Relaxed surfaces of ZnAl2Te4 (I-4)

Miller indices refer to the conventional cell with roughly a = 5.9 Å, c = 11.8 Å. A slab's termination, or an adsorbate's site, needn't be the most stable one. Unless it was free, the lattice is the bulk crystal's, which may come from another functional.

A (110) slab (16 Al, 32 Te and 8 Zn atoms), relaxed in r2SCAN+rVV10:
56
Lattice="8.3527 0 0 0 11.6395 0 0 0 31.0073" pbc="T T F"
Te 8.21 10.099 6.844
Te 4.344 10.069 6.988
Al 2.053 9.203 7.459
Te 2.13 6.577 8.16
Zn 8.212 0.083 8.895
Te 2.111 1.594 8.858
Te 6.302 7.424 8.888
Al 4.332 0.116 8.987
Te 6.266 1.74 8.981
Al 0.07 6.129 9.639
Zn 4.213 6.057 9.63
Al 2.105 2.785 11.145
Te 0.118 10.089 11.131
Te 3.985 10.097 11.097
Al 6.225 8.805 11.191
Te 4.341 4.183 11.345
Te 8.221 4.206 11.285
Te 6.282 1.482 13.24
Te 2.096 7.342 13.221
Al 0.028 11.545 13.306
Zn 4.153 11.539 13.287
Te 2.079 1.52 13.45
Al 4.175 5.773 13.435
Zn 8.338 5.786 13.447
Te 6.242 7.38 13.419
Al 6.264 2.824 15.498
Te 0.12 4.221 15.547
Te 4.055 4.226 15.533
Al 2.089 8.644 15.51
Te 4.297 10.046 15.474
Te 8.232 10.041 15.46
Te 2.111 1.56 17.588
Te 6.274 7.34 17.558
Zn 0.015 11.606 17.56
Al 4.178 11.593 17.572
Zn 4.2 5.72 17.72
Al 8.325 5.725 17.701
Te 6.257 1.522 17.786
Te 2.071 7.301 17.767
Te 0.131 10.026 19.723
Te 4.012 10.003 19.662
Al 2.128 2.985 19.816
Te 4.368 4.277 19.91
Te 8.235 4.27 19.877
Al 6.247 8.604 19.863
Zn 4.14 0.237 21.377
Al 8.283 0.309 21.369
Al 4.021 5.936 22.02
Te 2.086 7.56 22.026
Te 2.051 1.604 22.119
Zn 0.141 5.903 22.112
Te 6.242 7.413 22.149
Te 6.223 0.757 22.847
Al 6.299 3.383 23.549
Te 4.009 4.249 24.019
Te 0.143 4.279 24.163

A (110) slab (24 Al, 48 Te and 12 Zn atoms), relaxed in r2SCAN+rVV10 with the first 22 atoms held:
84
Lattice="8.3527 0 0 0 11.6395 0 0 0 39.36" pbc="T T F"
Te 2.109 1.57 17.446
Te 6.285 7.389 17.446
Zn 0 0 17.592
Al 4.176 0 17.592
Al 0 5.82 17.592
Zn 4.176 5.82 17.592
Te 6.244 1.57 17.737
Te 2.067 7.389 17.737
Al 2.088 2.91 19.68
Te 4.322 4.25 19.701
Te 8.207 4.25 19.659
Al 6.265 8.73 19.68
Te 0.145 10.07 19.701
Te 4.031 10.07 19.659
Te 6.285 1.57 21.623
Te 2.109 7.389 21.623
Al 0 0 21.768
Zn 4.176 0 21.768
Zn 0 5.82 21.768
Al 4.176 5.82 21.768
Te 2.067 1.57 21.914
Te 6.244 7.389 21.914
Te 8.196 10.172 6.782
Te 4.333 10.124 6.946
Al 2.034 9.268 7.398
Te 2.109 6.638 8.089
Zn 8.205 0.141 8.846
Te 2.104 1.652 8.8
Te 6.288 7.485 8.828
Al 4.322 0.174 8.944
Te 6.258 1.797 8.929
Zn 4.192 6.122 9.56
Al 0.054 6.183 9.57
Al 2.101 2.844 11.085
Al 6.226 8.864 11.132
Te 0.121 10.145 11.077
Te 3.985 10.156 11.059
Te 8.219 4.269 11.227
Te 4.333 4.251 11.277
Te 6.281 1.54 13.172
Te 2.094 7.41 13.197
Al 0.023 11.599 13.258
Zn 4.157 11.593 13.257
Te 2.077 1.574 13.386
Al 4.177 5.84 13.366
Zn 8.336 5.848 13.383
Te 6.243 7.444 13.361
Al 6.265 2.856 15.443
Te 8.224 10.116 15.426
Te 0.122 4.272 15.474
Te 4.058 4.276 15.452
Al 2.085 8.739 15.471
Te 4.303 10.113 15.458
Al 6.267 2.919 23.889
Te 0.129 4.296 23.934
Te 4.049 4.293 23.902
Al 2.087 8.676 23.917
Te 4.295 10.096 23.908
Te 8.231 10.091 23.886
Zn 0.017 0.029 25.977
Al 4.176 0.02 25.994
Te 2.11 1.624 25.999
Te 6.276 7.393 25.974
Zn 4.196 5.773 26.103
Al 8.33 5.779 26.102
Te 6.258 1.59 26.163
Te 2.072 7.36 26.188
Te 0.134 10.088 28.133
Te 4.02 10.07 28.083
Al 2.127 3.045 28.228
Te 4.367 4.337 28.301
Te 8.232 4.326 28.283
Al 6.252 8.664 28.275
Zn 4.161 0.302 29.8
Al 8.299 0.364 29.79
Al 4.03 5.994 30.416
Te 2.094 7.617 30.431
Te 2.064 1.666 30.533
Zn 0.148 5.961 30.514
Te 6.249 7.471 30.56
Te 6.243 0.818 31.271
Al 6.318 3.448 31.962
Te 4.019 4.304 32.414
Te 0.157 4.352 32.578
